Relaxed crystal structures

CaLa8Mn7O24 (P-1), relaxed in r2SCAN+U:
{"group": "P-1", "cell": {"a": 7.925, "b": 7.918, "c": 7.903, "alpha": 90.16, "beta": 89.77, "gamma": 89.62}, "sites": [["La", "2i", 0.2728, 0.2661, 0.25], ["La", "2i", 0.7596, 0.2729, 0.252], ["La", "2i", 0.2691, 0.7701, 0.2519], ["La", "2i", 0.7708, 0.76, 0.2549], ["Ca", "1a", 0, 0, 0], ["Mn", "1b", 0, 0, 0.5], ["Mn", "1c", 0, 0.5, 0], ["Mn", "1d", 0.5, 0, 0], ["Mn", "1e", 0.5, 0.5, 0], ["Mn", "1f", 0.5, 0, 0.5], ["Mn", "1g", 0, 0.5, 0.5], ["Mn", "1h", 0.5, 0.5, 0.5], ["O", "2i", 0.0239, 0.4459, 0.2421], ["O", "2i", 0.5374, 0.9567, 0.2438], ["O", "2i", 0.9416, 0.033, 0.2719], ["O", "2i", 0.4615, 0.5274, 0.256], ["O", "2i", 0.271, 0.0372, 0.0489], ["O", "2i", 0.7577, 0.5404, 0.0367], ["O", "2i", 0.0421, 0.7286, 0.0503], ["O", "2i", 0.5403, 0.2448, 0.0368], ["O", "2i", 0.2425, 0.0323, 0.4495], ["O", "2i", 0.7442, 0.5306, 0.4642], ["O", "2i", 0.0297, 0.7577, 0.4542], ["O", "2i", 0.5303, 0.2571, 0.4643]]}

Ca2CoMnO6 (P21/c), relaxed in r2SCAN+U:
{"group": "P2_1/n", "cell": {"a": 5.239, "b": 5.284, "c": 7.409, "beta": 90.01}, "sites": [["Ca", "4e", 0.9916, 0.0424, 0.2501], ["Mn", "2c", 0, 0.5, 0], ["Co", "2b", 0.5, 0, 0], ["O", "4e", 0.0738, 0.4862, 0.251], ["O", "4e", 0.7082, 0.2902, 0.0379], ["O", "4e", 0.7911, 0.7903, 0.0382]]}
